Relaxed structures from a DFT study of these cases:
- an O vacancy near the interface of amorphous SiO2 on amorphous InGaZnO4 (model 2)
- an O vacancy with added N near the interface of amorphous SiO2 on amorphous InGaZnO4 (model 2)

They can include metastable forms and reference structures, such as a clean host or a free molecule. Learned potentials proposed many of the starting structures, and made any amorphous part.

A periodic cell (Ga20In20NO149Si35Zn20, charge +2, net moment 1 μB), relaxed in r2SCAN:
245
Lattice="11 0 0 0 11 0 0 0 26.7144" pbc="T T T"
N 6.837 2.047 0.047
In 0.081 9.01 0.071
O 3.423 9.113 0.118
Zn 9.45 1.032 0.21
In 8.685 6.258 0.261
Zn 10.665 3.614 0.733
O 6.845 7.204 0.718
O 9.892 10.439 1.093
Zn 2.71 7.583 1.226
O 6.611 9.779 1.155
Ga 2.574 10.581 1.151
O 9.744 7.756 1.319
Zn 6.031 0.745 1.359
O 4.053 6.287 1.643
Zn 2.343 2.611 1.726
O 4.265 0.131 1.821
O 9.512 2.363 1.788
O 1.474 9.209 1.842
O 0.997 4.139 2.094
O 8.921 5.21 2.053
O 1.644 0.909 2.191
In 8.427 9.293 2.322
Zn 10.801 6.597 2.475
Zn 10.615 0.73 2.567
In 5.785 6.699 2.591
In 7.992 3.316 2.826
O 3.667 3.395 2.8
O 1.608 6.875 2.919
O 6.551 1.842 3.218
In 2.938 5.277 3.189
O 7.53 7.625 3.464
Ga 4.601 10.281 3.453
O 6.765 5.028 3.648
O 8.933 10.867 3.562
Ga 1.693 8.63 3.666
O 3.584 8.78 3.723
In 0.169 3.643 3.943
Ga 8.502 5.949 3.852
O 6.379 10.146 3.878
Zn 4.754 2.393 4.015
O 0.173 1.656 4.301
Zn 1.938 0.841 4.352
O 9.192 4.064 4.434
O 4.492 6.3 4.393
O 10.136 6.652 4.362
O 3.893 0.631 4.52
Ga 7.325 0.632 4.545
O 0.932 10.038 4.634
O 1.628 4.694 5.099
Zn 10.053 0.095 5.215
Zn 6.902 8.656 5.204
Ga 5.729 5.159 5.353
O 4.552 3.667 5.536
Ga 3.745 7.728 5.479
O 1.815 7.795 5.544
O 8.632 1.42 5.648
O 5.043 9.006 6.035
O 6.664 6.751 6.11
O 8.371 9.6 6.09
O 6.207 0.984 6.239
Ga 2.795 3.649 6.192
In 0.262 6.37 6.187
O 2.353 1.837 6.27
O 7.035 4.232 6.413
In 4.346 0.054 6.545
In 9.07 3.292 6.504
Ga 1.098 9.51 6.488
O 10.992 0.003 6.949
O 9.539 5.362 7.034
O 4.012 6.62 7.006
Zn 6.194 2.7 7.322
Ga 7.745 5.824 7.326
O 2.699 9.907 7.277
Zn 7.909 0.433 7.353
Ga 0.903 1.513 7.439
O 10.88 8.329 7.432
O 10.943 3.084 7.453
Zn 5.562 7.726 7.553
Ga 9.055 8.86 7.61
O 2.828 4.132 7.947
O 8.071 2.296 8.166
O 1.081 6.098 8.206
Ga 2.994 5.994 8.389
O 8.196 7.418 8.354
O 4.453 0.631 8.597
O 8.378 10.146 8.797
Zn 3.371 2.502 8.89
Zn 0.192 4.449 8.851
O 5.419 3.074 9.029
O 1.694 1.439 9.097
O 7.219 5.242 9.06
O 5.411 8.751 9.089
Ga 0.673 7.838 9.248
In 3.533 9.742 9.205
O 2.587 7.753 9.526
O 4.227 5.809 9.8
Ga 8.726 6.181 9.83
Ga 8.616 2.708 9.868
Ga 5.681 4.663 9.934
O 0.518 9.602 10.024
Zn 9.822 10.571 10.068
O 9.983 1.508 10.157
O 9.502 4.391 10.18
O 10.32 7.105 10.227
In 7.001 8.943 10.375
In 5.282 1.348 10.473
Ga 0.714 1.97 10.538
O 1.039 3.823 10.783
O 3.688 2.643 10.861
O 7.36 2.147 11.131
Ga 3.74 7.096 11.145
O 3.491 10.618 11.085
O 7.883 7.113 11.198
O 6.085 10.635 11.363
O 8.713 9.745 11.549
Ga 2.733 3.921 11.659
O 5.918 4.75 11.76
In 1.565 10.121 11.758
O 5.327 7.891 11.902
Zn 10.544 4.643 11.958
O 0.915 1.114 12.127
O 3.011 5.683 12.219
In 9.654 7.952 12.275
O 2.714 8.272 12.26
In 7.618 0.395 12.51
Zn 6.914 3.391 12.694
O 10.782 6.298 12.826
In 6.702 6.412 12.811
In 4.386 9.666 12.804
Zn 1.482 7.013 13.114
O 0.282 9.091 13.28
O 2.558 3.424 13.422
O 6.183 1.851 13.528
O 8.077 4.733 13.54
O 10.328 3.457 13.636
O 2.427 10.483 13.821
O 8.99 0.761 13.897
In 0.944 2.095 13.937
O 8.174 7.593 13.861
O 5.605 10.498 14.235
In 3.483 5.047 14.267
O 5.279 6.202 14.434
Si 1.109 9.85 14.492
Si 9.157 4.098 14.601
Si 5.614 1.014 14.81
O 0.159 0.069 15.04
O 2.148 6.471 14.991
Si 9.513 0.017 15.202
O 4.156 1.567 15.271
Si 8.151 8.133 15.388
O 8.93 9.535 15.374
O 8.282 3.057 15.489
O 3.988 8.205 15.62
O 9.824 5.048 15.749
Si 5.284 7.232 15.726
O 1.392 8.87 15.735
O 1.644 2.489 15.771
O 6.577 8.158 15.803
Si 2.472 7.709 15.994
O 6.593 1.182 16.11
Si 3.164 2.429 16.192
O 3.861 4.011 16.212
O 8.854 7.27 16.544
O 9.185 0.83 16.554
Si 7.974 1.898 16.568
O 5.103 6.236 16.99
Si 9.364 5.846 17.081
Si 4.636 4.774 17.48
O 2.438 7.342 17.552
O 3.183 1.968 17.728
O 5.884 3.902 17.943
O 8.19 5.11 17.924
O 7.959 2.477 18.087
O 10.548 6.099 18.151
O 0.71 0.901 18.455
Si 7.37 3.894 18.582
O 3.65 4.889 18.73
Si 2.043 1.797 18.852
Si 2.449 7.912 19.061
O 2.756 9.492 19.124
O 9.893 9.792 19.139
O 1.488 3.233 19.339
Si 10.806 0.099 19.545
Si 10.801 6.52 19.693
O 1.044 7.539 19.743
O 2.892 1.014 20.008
O 3.565 7.181 19.958
O 7.316 4.042 20.213
Si 3.769 5.608 20.181
O 9.798 1.072 20.4
O 9.591 7.4 20.354
Si 9.261 8.987 20.433
Si 2.486 10.493 20.378
O 0.1 5.161 20.549
O 0.903 10.548 20.62
Si 1.288 4.059 20.708
O 7.645 9.145 20.677
O 5.246 5.537 20.806
O 2.65 4.873 21.093
Si 6.28 4.466 21.386
O 9.818 9.843 21.747
O 3.195 9.944 21.702
O 1.004 2.922 21.83
Si 9.417 0.449 21.86
O 5.404 3.191 21.857
Si 7.251 9.785 22.132
O 7.832 0.322 22.226
O 5.679 9.806 22.405
O 6.947 5.163 22.719
O 4.285 1.029 22.805
Si 4.25 10.422 22.804
O 10.134 1.382 22.971
Si 0.469 2.279 23.196
Si 4.8 2.483 23.16
O 7.921 8.835 23.274
O 9.366 4.967 23.563
O 3.617 3.347 23.91
Si 7.87 5.327 24.011
O 1.458 1.317 24.066
O 6.007 2.402 24.248
O 0.325 3.519 24.22
O 0.751 6.097 24.243
O 3.789 9.933 24.271
Si 10.663 4.931 24.533
Si 8.663 8.387 24.606
O 8.11 6.775 24.799
O 3.126 7.422 24.765
O 10.212 8.539 24.912
O 7.291 4.456 25.305
Si 1.924 6.473 25.307
Si 3.908 8.741 25.346
Si 3.37 3.675 25.479
O 5.494 8.452 25.547
Si 6.238 3.23 25.598
Si 1.367 1.353 25.689
O 2.549 5.018 25.75
O 7.961 9.071 25.898
O 7.901 1.657 26.047
O 10.149 4.978 26.102
O 2.585 2.41 26.24
O 4.837 3.785 26.189
O 0.018 1.984 26.309
O 1.565 10.865 26.276
O 1.275 7.188 26.604
Si 6.61 8.659 26.679

A periodic cell (Ga20In20NO149Si35Zn20, charge +1), relaxed in r2SCAN:
245
Lattice="11 0 0 0 11 0 0 0 26.7144" pbc="T T T"
Si 6.411 8.138 0.036
O 3.393 9.101 0.107
In 10.993 9.18 0.131
Zn 9.284 1.334 0.233
In 8.84 6.266 0.297
O 6.84 6.635 0.569
Zn 10.848 3.68 0.706
N 6.787 2.941 0.773
O 9.684 10.637 1.005
Ga 2.61 10.593 1.106
Zn 2.627 7.551 1.182
O 9.676 7.92 1.351
O 6.161 8.884 1.462
O 4.009 6.294 1.633
O 4.324 0.25 1.695
Zn 5.342 1.919 1.669
Zn 2.445 2.554 1.701
O 1.44 9.264 1.816
O 9.724 2.548 1.937
O 1.232 4.096 2.077
O 9.214 5.349 2.15
O 1.666 0.899 2.18
In 8.22 9.384 2.288
Zn 10.6 0.733 2.524
O 3.964 3.245 2.639
In 7.931 3.457 2.632
In 5.771 6.825 2.556
Zn 10.73 6.801 2.583
O 1.586 6.889 2.905
In 2.963 5.208 3.108
Ga 4.715 10.3 3.267
O 6.577 2.015 3.451
O 7.57 7.641 3.505
O 8.971 10.885 3.546
O 6.795 5.108 3.607
Ga 1.756 8.648 3.626
O 3.644 8.828 3.639
In 0.068 3.596 3.759
O 6.469 10.201 3.806
Ga 8.524 5.984 3.902
Zn 1.982 0.819 4.301
O 0.228 1.649 4.309
Zn 4.787 2.367 4.26
O 9.172 4.097 4.434
O 4.496 6.302 4.353
O 3.943 0.576 4.458
Ga 7.391 0.697 4.521
O 10.108 6.766 4.488
O 0.983 10.03 4.62
O 1.617 4.638 4.986
Zn 10.119 0.095 5.179
Zn 6.95 8.668 5.168
Ga 5.769 5.178 5.298
Ga 3.783 7.722 5.436
O 4.505 3.761 5.536
O 1.867 7.795 5.52
O 8.691 1.379 5.693
O 5.095 8.99 5.986
O 6.695 6.735 6.114
O 8.378 9.602 6.111
O 6.22 0.994 6.243
Ga 2.737 3.661 6.164
In 0.297 6.353 6.167
O 2.426 1.818 6.266
O 7.042 4.218 6.395
In 4.379 0.018 6.5
In 9.105 3.281 6.456
Ga 1.143 9.485 6.462
O 0.038 10.975 6.935
O 4.027 6.646 7.001
O 9.574 5.323 7.111
Zn 7.943 0.41 7.338
Zn 6.245 2.688 7.335
Ga 7.761 5.79 7.325
O 2.742 9.884 7.262
Ga 0.946 1.489 7.405
O 10.982 3.056 7.422
O 10.917 8.32 7.433
Zn 5.597 7.725 7.521
Ga 9.09 8.839 7.596
O 2.826 4.126 7.924
O 8.104 2.294 8.16
O 1.107 6.095 8.186
Ga 3.019 5.98 8.366
O 8.226 7.403 8.352
O 4.479 0.61 8.58
Zn 0.146 4.461 8.78
O 8.41 10.124 8.802
Zn 3.392 2.491 8.851
O 5.434 3.062 9.025
O 1.718 1.422 9.079
O 7.225 5.236 9.066
O 5.442 8.73 9.073
Ga 0.695 7.829 9.235
In 3.568 9.727 9.186
O 2.608 7.747 9.536
O 4.219 5.777 9.804
Ga 8.746 6.173 9.817
Ga 8.637 2.7 9.859
Ga 5.689 4.651 9.929
O 0.538 9.586 10.029
Zn 9.854 10.568 10.058
O 10.003 1.504 10.165
O 9.518 4.385 10.176
O 10.351 7.085 10.228
In 7.05 8.943 10.33
In 5.29 1.328 10.453
Ga 0.741 1.968 10.514
O 3.696 2.627 10.841
O 1.057 3.814 10.787
O 7.379 2.139 11.126
Ga 3.738 7.082 11.139
O 3.516 10.596 11.076
O 7.903 7.109 11.188
O 6.111 10.618 11.345
O 8.744 9.738 11.545
Ga 2.752 3.909 11.646
O 5.927 4.737 11.758
In 1.588 10.109 11.754
Zn 10.578 4.641 11.94
O 5.331 7.867 11.892
O 0.937 1.103 12.107
O 3.015 5.672 12.226
In 9.674 7.938 12.264
O 2.727 8.26 12.275
In 7.644 0.388 12.487
Zn 6.929 3.378 12.687
O 10.795 6.285 12.839
In 6.711 6.405 12.793
In 4.415 9.645 12.785
Zn 1.496 7.003 13.132
O 0.296 9.075 13.283
O 2.588 3.401 13.413
O 6.194 1.836 13.521
O 8.088 4.723 13.541
O 10.346 3.45 13.634
O 2.435 10.478 13.819
O 8.996 0.75 13.896
In 0.963 2.083 13.913
O 8.178 7.586 13.851
O 5.629 10.475 14.224
In 3.492 5.028 14.267
O 5.288 6.185 14.428
Si 1.122 9.838 14.49
Si 9.173 4.089 14.596
Si 5.63 0.992 14.798
O 0.164 0.05 15.04
O 2.167 6.451 15.026
Si 9.519 0.004 15.198
O 4.164 1.518 15.264
Si 8.156 8.119 15.379
O 8.927 9.525 15.375
O 8.296 3.046 15.483
O 4.004 8.19 15.631
Si 5.291 7.206 15.725
O 1.41 8.859 15.735
O 1.656 2.464 15.755
O 9.838 5.032 15.754
O 6.585 8.13 15.807
Si 2.49 7.702 16.018
O 6.602 1.173 16.102
Si 3.174 2.384 16.183
O 3.89 3.956 16.201
O 8.864 7.256 16.531
O 9.192 0.818 16.552
Si 7.983 1.891 16.564
O 5.098 6.199 16.981
Si 9.369 5.836 17.081
Si 4.636 4.736 17.475
O 2.463 7.376 17.586
O 3.17 1.897 17.714
O 8.194 5.098 17.921
O 5.885 3.893 17.983
O 7.965 2.47 18.082
O 10.544 6.112 18.155
O 0.7 0.81 18.435
Si 7.383 3.884 18.602
O 3.599 4.841 18.683
Si 2.018 1.732 18.83
Si 2.485 7.871 19.122
O 9.852 9.742 19.179
O 1.437 3.171 19.278
O 2.826 9.438 19.265
Si 10.789 0.042 19.545
Si 10.804 6.491 19.709
O 1.069 7.482 19.776
O 2.851 0.988 20.021
O 3.588 7.083 19.986
O 7.362 4.024 20.228
Si 3.739 5.496 20.165
O 9.811 1.047 20.392
O 9.616 7.369 20.405
O 0.065 5.098 20.518
Si 9.253 8.947 20.499
Si 2.466 10.479 20.463
O 0.873 10.479 20.619
Si 1.24 3.981 20.661
O 5.195 5.325 20.78
O 7.644 9.061 20.761
O 2.6 4.779 21.056
Si 6.361 4.46 21.44
O 0.955 2.833 21.763
O 9.786 9.838 21.798
Si 9.396 0.453 21.856
O 3.085 10.046 21.869
O 7.794 0.369 22.134
O 5.719 3.166 22.149
Si 7.2 9.836 22.136
O 5.612 9.858 22.225
O 7.003 5.416 22.602
O 4.361 1.079 22.898
Si 4.273 10.48 22.855
O 10.098 1.384 22.977
Si 0.45 2.269 23.173
Si 4.925 2.489 23.378
O 9.316 4.915 23.533
O 7.751 9.066 23.453
O 3.668 3.41 23.907
Si 7.853 5.43 23.962
O 1.444 1.333 24.057
O 0.352 3.558 24.137
O 0.61 6.171 24.203
O 4.006 9.927 24.344
Si 10.615 4.926 24.48
O 5.934 2.301 24.63
O 8.211 6.856 24.729
O 2.904 7.546 24.66
Si 8.506 8.516 24.742
O 10.029 8.845 25.023
O 7.217 4.568 25.175
Si 1.786 6.544 25.265
Si 3.866 8.675 25.342
Si 3.387 3.789 25.463
O 5.317 7.985 25.585
Si 1.359 1.421 25.681
O 2.47 5.1 25.666
Si 6.343 3.339 25.84
O 10.168 4.944 26.072
O 7.682 8.924 26.103
O 2.574 2.496 26.21
O 4.812 3.957 26.19
O 10.994 2.046 26.277
O 1.567 10.934 26.274
O 7.66 2.209 26.443
O 1.147 7.245 26.579

A periodic cell (Ga20In20NO149Si35Zn20, charge +1), relaxed in r2SCAN:
245
Lattice="11 0 0 0 11 0 0 0 26.7144" pbc="T T T"
O 6.441 1.809 0.064
In 10.994 9.188 0.087
Zn 9.272 1.519 0.239
O 3.436 9.043 0.159
N 7.612 2.776 0.257
In 8.651 6.283 0.285
Zn 10.881 3.756 0.709
O 6.655 6.939 0.814
O 9.709 10.726 0.904
O 6.685 9.619 0.959
Zn 2.577 7.542 1.222
Ga 2.594 10.546 1.166
Zn 6.001 0.546 1.386
O 9.698 7.904 1.358
Zn 2.489 2.574 1.743
O 3.901 6.267 1.703
O 1.391 9.251 1.836
O 4.265 10.989 1.875
O 9.822 2.567 2.006
O 1.172 4.135 2.104
O 9.028 5.332 2.096
O 1.694 0.908 2.214
In 8.361 9.33 2.302
Zn 10.649 0.726 2.475
In 7.92 3.368 2.519
Zn 10.642 6.731 2.582
In 5.656 6.622 2.651
O 3.754 3.396 2.847
O 1.477 6.886 2.944
O 6.613 1.819 3.182
In 2.813 5.227 3.202
O 7.453 7.594 3.461
Ga 4.604 10.198 3.522
O 8.995 10.847 3.529
O 6.715 4.979 3.611
Ga 1.66 8.614 3.664
O 3.554 8.712 3.73
In 0.023 3.54 3.761
O 6.431 10.143 3.763
Ga 8.43 5.909 3.899
Zn 4.836 2.356 4.01
Zn 1.968 0.826 4.333
O 0.211 1.611 4.341
O 9.11 4.056 4.399
O 4.423 6.215 4.445
O 3.917 0.597 4.523
Ga 7.379 0.639 4.484
O 10.007 6.713 4.477
O 0.954 10.012 4.655
O 1.549 4.606 5.059
Zn 10.117 0.086 5.181
Zn 6.921 8.617 5.151
Ga 5.714 5.084 5.34
Ga 3.72 7.687 5.49
O 8.659 1.352 5.649
O 4.562 3.584 5.582
O 1.794 7.747 5.564
O 5.055 8.989 5.956
Ga 2.759 3.593 6.141
O 6.662 6.69 6.093
O 8.342 9.563 6.086
O 6.214 0.947 6.203
In 0.253 6.299 6.159
O 2.385 1.769 6.304
In 9.067 3.246 6.439
O 7.038 4.19 6.405
In 4.336 0.051 6.542
Ga 1.102 9.456 6.497
O 4.006 6.649 7.048
O 10.993 10.945 6.965
O 9.55 5.29 7.108
Zn 7.903 0.385 7.312
Zn 6.177 2.659 7.293
Ga 7.737 5.768 7.319
O 2.719 9.846 7.267
Ga 0.899 1.464 7.43
O 10.918 3.016 7.444
O 10.873 8.288 7.446
Zn 5.597 7.722 7.501
Ga 9.056 8.82 7.582
O 2.822 4.101 7.895
O 8.06 2.258 8.138
O 1.075 6.066 8.202
O 8.19 7.381 8.333
Ga 2.982 5.941 8.377
O 4.449 0.599 8.591
Zn 0.08 4.45 8.764
O 8.377 10.105 8.784
Zn 3.353 2.486 8.861
O 5.412 3.041 9.011
O 1.686 1.407 9.097
O 7.19 5.222 9.06
O 5.429 8.729 9.05
Ga 0.664 7.797 9.238
In 3.548 9.695 9.189
O 2.578 7.727 9.548
Ga 8.601 2.68 9.831
O 4.175 5.739 9.819
Ga 8.707 6.157 9.812
Ga 5.657 4.626 9.926
O 0.503 9.559 10.028
Zn 9.829 10.554 10.032
O 9.968 1.488 10.16
O 9.484 4.367 10.165
O 10.315 7.059 10.227
In 7.022 8.938 10.324
In 5.27 1.328 10.453
Ga 0.7 1.967 10.521
O 3.681 2.629 10.841
O 1.032 3.806 10.795
O 7.353 2.136 11.114
Ga 3.705 7.069 11.138
O 3.495 10.585 11.066
O 7.875 7.108 11.175
O 6.089 10.612 11.335
O 8.722 9.731 11.53
Ga 2.729 3.905 11.648
In 1.567 10.105 11.736
O 5.913 4.725 11.754
Zn 10.558 4.648 11.927
O 5.305 7.859 11.873
O 0.912 1.094 12.106
O 2.981 5.669 12.231
In 9.657 7.936 12.246
O 2.706 8.255 12.276
In 7.626 0.385 12.467
Zn 6.928 3.377 12.687
O 10.775 6.287 12.839
In 6.693 6.4 12.776
In 4.39 9.636 12.778
Zn 1.469 7.014 13.145
O 0.289 9.068 13.278
O 2.587 3.395 13.416
O 6.169 1.834 13.502
O 8.09 4.731 13.528
O 10.35 3.462 13.625
O 8.166 7.578 13.831
O 2.435 10.481 13.799
O 8.992 0.751 13.861
In 0.954 2.085 13.904
O 5.604 10.472 14.209
In 3.474 5.043 14.257
O 5.282 6.191 14.41
Si 1.123 9.843 14.471
Si 9.178 4.101 14.586
Si 5.611 0.988 14.781
O 0.165 0.059 15.008
O 2.162 6.469 15.04
Si 9.521 0 15.157
O 4.157 1.524 15.278
O 8.935 9.52 15.332
O 8.295 3.042 15.447
Si 8.161 8.117 15.356
O 4.014 8.209 15.593
Si 5.295 7.218 15.701
O 1.416 8.882 15.728
O 1.639 2.459 15.75
O 9.846 5.029 15.76
O 6.593 8.134 15.795
Si 2.504 7.733 16.01
O 6.606 1.154 16.067
Si 3.159 2.404 16.174
O 3.865 3.981 16.176
O 9.198 0.807 16.512
Si 7.988 1.873 16.513
O 8.881 7.265 16.509
O 5.098 6.214 16.959
Si 9.373 5.848 17.08
Si 4.632 4.75 17.444
O 2.509 7.45 17.586
O 3.157 1.97 17.721
O 5.878 3.878 17.909
O 8.177 5.098 17.876
O 7.971 2.45 18.026
O 10.506 6.144 18.198
O 0.711 0.862 18.462
Si 7.378 3.86 18.522
O 3.614 4.875 18.667
Si 2.015 1.806 18.846
Si 2.521 7.941 19.123
O 1.427 3.231 19.326
O 2.906 9.497 19.3
O 9.826 9.834 19.272
Si 10.825 0.099 19.597
Si 10.827 6.567 19.733
O 1.082 7.574 19.738
O 2.866 1.074 20.027
O 3.603 7.126 19.986
O 7.364 3.946 20.143
Si 3.787 5.542 20.14
O 9.92 1.149 20.463
O 9.665 7.452 20.47
Si 2.525 10.559 20.475
O 0.135 5.197 20.567
Si 9.284 9.024 20.608
O 0.931 10.493 20.626
Si 1.287 4.055 20.71
O 5.28 5.401 20.688
O 7.69 9.1 20.967
O 2.679 4.821 21.065
Si 6.339 4.38 21.317
Si 9.462 0.566 21.915
O 1.015 2.94 21.851
O 5.512 3.122 21.895
O 9.841 9.943 21.884
O 3.173 10.234 21.892
O 7.843 0.527 22.105
Si 7.252 10.001 22.269
O 5.664 9.944 22.369
O 7.045 5.138 22.556
Si 4.31 10.569 22.966
O 10.175 1.464 23.056
O 4.533 1.132 23.218
Si 0.543 2.328 23.256
Si 5.072 2.618 23.356
O 9.408 4.711 23.574
O 7.826 9.493 23.703
Si 7.993 5.452 23.794
O 8.457 6.995 23.839
O 3.859 3.496 24.027
O 1.547 1.372 24.111
O 0.718 6.132 24.238
O 6.369 2.764 24.334
O 0.495 3.574 24.282
O 3.871 9.955 24.381
Si 10.683 4.919 24.539
Si 8.751 8.458 24.498
O 3.062 7.472 24.721
O 10.23 8.868 24.89
O 7.36 4.974 25.277
Si 1.889 6.518 25.308
Si 3.909 8.702 25.377
O 5.482 8.285 25.514
Si 3.565 3.818 25.59
Si 1.469 1.463 25.74
Si 6.537 3.496 25.778
O 2.606 5.103 25.782
O 8.037 8.184 25.967
O 10.16 5.042 26.106
O 2.724 2.513 26.283
O 5.04 4 26.28
O 1.656 10.962 26.307
O 0.104 2.087 26.355
O 1.19 7.26 26.565
Si 6.566 8.339 26.681

A periodic cell (Ga20In20NO149Si35Zn20, charge -1), relaxed in r2SCAN:
245
Lattice="11 0 0 0 11 0 0 0 26.7144" pbc="T T T"
O 3.741 9.114 0.09
In 10.892 8.841 0.26
N 7.482 3.295 0.508
Zn 5.342 10.564 0.591
Zn 10.647 3.468 0.657
O 6.741 6.62 0.677
O 9.691 10.514 0.809
O 6.63 9.165 0.953
Zn 2.743 7.679 1.236
Ga 2.421 10.677 1.222
O 9.715 7.921 1.632
Zn 2.335 2.658 1.705
O 3.924 6.281 1.689
O 1.461 9.218 1.783
O 4.066 0 1.947
O 1.056 4.181 2.013
O 9.052 5.268 2.067
Zn 10.367 0.669 2.208
O 1.435 0.986 2.189
O 9.876 2.511 2.157
Zn 10.632 6.443 2.44
In 8.273 9.236 2.37
In 7.899 3.247 2.557
In 5.725 6.558 2.567
O 1.439 6.874 2.893
O 3.517 3.336 2.992
In 2.777 5.266 3.195
O 7.395 7.55 3.487
O 8.975 10.858 3.482
O 6.602 1.981 3.551
O 6.713 4.983 3.645
Ga 4.567 10.225 3.55
In 0.029 3.494 3.738
Ga 1.586 8.57 3.653
O 3.492 8.728 3.731
Ga 8.461 5.851 3.821
O 6.394 10.126 3.774
Zn 4.799 2.394 4.021
Zn 1.915 0.818 4.195
O 9.133 4.023 4.439
O 4.408 6.224 4.424
O 3.824 0.615 4.536
Ga 7.338 0.615 4.526
O 10.003 6.665 4.466
O 0.902 10.022 4.595
O 0.399 1.794 4.79
Zn 10.182 0.198 5.087
O 1.555 4.648 5.106
Zn 6.832 8.576 5.153
Ga 5.726 5.101 5.319
Ga 3.684 7.694 5.45
O 1.738 7.769 5.54
O 4.571 3.625 5.638
O 8.656 1.276 5.691
O 4.989 9.005 5.961
In 0.23 6.271 6.113
O 8.237 9.519 6.097
Ga 2.772 3.641 6.175
O 6.595 6.685 6.169
O 6.172 0.905 6.282
In 9.066 3.208 6.418
O 7.055 4.192 6.41
Ga 1.063 9.46 6.464
In 4.242 0.113 6.558
O 2.58 1.817 6.591
O 10.985 10.942 6.947
O 3.914 6.701 7.049
Zn 6.143 2.671 7.249
O 9.546 5.273 7.175
Zn 7.858 0.356 7.316
Ga 7.719 5.746 7.332
O 2.666 9.846 7.28
Ga 0.905 1.465 7.386
O 10.87 2.975 7.522
Zn 5.523 7.736 7.499
O 10.838 8.303 7.451
Ga 9.021 8.8 7.55
O 2.775 4.147 7.946
O 8.037 2.248 8.14
O 1.039 6.107 8.204
Ga 2.945 5.964 8.39
O 8.183 7.371 8.36
O 4.431 0.555 8.635
Zn 0.007 4.5 8.689
Zn 3.287 2.442 8.806
O 8.369 10.089 8.787
O 5.375 3.038 8.985
O 1.614 1.363 9.125
O 7.176 5.204 9.089
O 5.395 8.686 9.091
Ga 0.63 7.799 9.218
In 3.523 9.68 9.182
O 2.549 7.732 9.584
Ga 8.586 2.706 9.805
O 4.166 5.76 9.825
Ga 8.695 6.157 9.811
Ga 5.621 4.613 9.913
Zn 9.843 10.565 9.982
O 0.483 9.543 10.055
O 9.474 4.378 10.181
O 9.899 1.489 10.267
O 10.313 7.046 10.254
In 7.038 8.953 10.283
In 5.256 1.331 10.424
Ga 0.653 1.976 10.525
O 3.665 2.624 10.82
O 1.02 3.793 10.855
O 7.323 2.174 11.092
Ga 3.691 7.081 11.138
O 3.495 10.568 11.078
O 7.869 7.124 11.174
O 6.109 10.624 11.33
O 8.741 9.737 11.515
Ga 2.729 3.895 11.642
In 1.568 10.112 11.736
O 5.875 4.729 11.761
Zn 10.565 4.679 11.909
O 5.288 7.853 11.899
O 0.908 1.093 12.115
O 2.957 5.673 12.23
In 9.663 7.945 12.224
O 2.701 8.259 12.307
In 7.697 0.432 12.377
Zn 6.907 3.387 12.669
In 6.687 6.408 12.752
In 4.411 9.645 12.764
O 10.763 6.295 12.874
Zn 1.457 7.027 13.151
O 0.29 9.074 13.299
O 2.627 3.397 13.427
O 6.221 1.812 13.491
O 8.086 4.73 13.523
O 10.359 3.463 13.623
O 8.167 7.581 13.823
O 2.441 10.499 13.811
O 8.997 0.754 13.853
In 0.976 2.099 13.891
In 3.486 5.075 14.232
O 5.585 10.456 14.235
O 5.3 6.202 14.415
Si 1.135 9.854 14.477
Si 9.186 4.106 14.568
Si 5.639 0.978 14.759
O 0.175 0.066 15.018
Si 9.532 0.004 15.141
O 2.181 6.479 15.078
O 4.189 1.554 15.229
Si 8.171 8.125 15.34
O 8.95 9.524 15.329
O 8.308 3.054 15.447
O 4.035 8.229 15.589
O 1.665 2.469 15.746
O 9.866 5.039 15.737
Si 5.313 7.237 15.694
O 1.435 8.898 15.743
O 6.61 8.152 15.8
Si 2.53 7.757 16.025
O 6.617 1.155 16.062
Si 3.196 2.422 16.132
O 3.898 3.999 16.154
O 9.208 0.808 16.5
Si 7.999 1.875 16.498
O 8.888 7.27 16.495
O 5.12 6.239 16.959
Si 9.409 5.862 17.055
Si 4.672 4.761 17.418
O 2.575 7.519 17.612
O 3.224 1.957 17.672
O 5.932 3.901 17.865
O 8.243 5.097 17.876
O 7.995 2.445 18.013
O 10.565 6.19 18.146
O 0.788 0.821 18.406
Si 7.421 3.863 18.508
O 3.658 4.866 18.646
Si 2.071 1.797 18.783
O 1.46 3.226 19.228
Si 2.592 7.953 19.165
O 9.891 9.827 19.261
O 3.02 9.49 19.416
Si 10.899 0.087 19.556
Si 10.878 6.584 19.69
O 1.134 7.592 19.741
O 2.916 1.099 19.986
O 3.646 7.086 20.009
O 7.412 3.932 20.116
Si 3.837 5.499 20.134
O 10.009 1.17 20.395
O 9.712 7.458 20.428
O 0.183 5.192 20.483
Si 2.588 10.609 20.52
Si 1.315 4.033 20.625
Si 9.335 9.026 20.604
O 0.991 10.503 20.609
O 5.316 5.338 20.68
O 7.744 9.126 20.941
O 2.71 4.767 21.026
Si 6.552 4.558 21.347
O 1.018 2.889 21.725
Si 9.512 0.605 21.837
O 9.88 9.979 21.863
O 7.895 0.607 21.953
O 3.175 10.428 21.987
O 5.676 10.081 22.128
O 5.92 3.388 22.245
O 7.43 5.633 22.153
Si 7.264 10.103 22.174
Si 4.436 10.713 22.946
O 10.213 1.466 23.017
O 4.747 1.262 23.197
Si 0.603 2.33 23.167
O 9.607 4.99 23.405
O 8.961 7.471 23.426
Si 8.299 5.957 23.483
Si 5.292 2.734 23.576
O 7.731 9.717 23.688
O 1.626 1.356 23.979
O 3.957 3.528 24.127
O 0.575 3.588 24.155
O 0.822 6.155 24.289
O 4.164 9.963 24.334
Si 8.795 8.737 24.419
Si 10.77 4.929 24.507
O 6.423 2.788 24.711
O 3.118 7.542 24.673
O 7.496 5.729 24.823
O 10.128 9.543 24.932
Si 2.008 6.547 25.317
Si 4.114 8.67 25.296
O 5.627 8.079 25.385
Si 1.49 1.426 25.611
Si 3.541 3.785 25.673
Zn 9.861 0.312 25.816
O 2.745 5.178 25.815
O 8.201 8.201 25.832
O 10.226 4.852 26.04
O 10.971 1.839 26.061
O 1.831 10.989 26.223
O 2.481 2.601 26.253
Si 6.203 2.647 26.359
Si 6.757 7.987 26.535
O 5.909 1.104 26.552
O 4.821 3.593 26.614
O 1.318 7.31 26.566
In 8.142 5.175 26.711
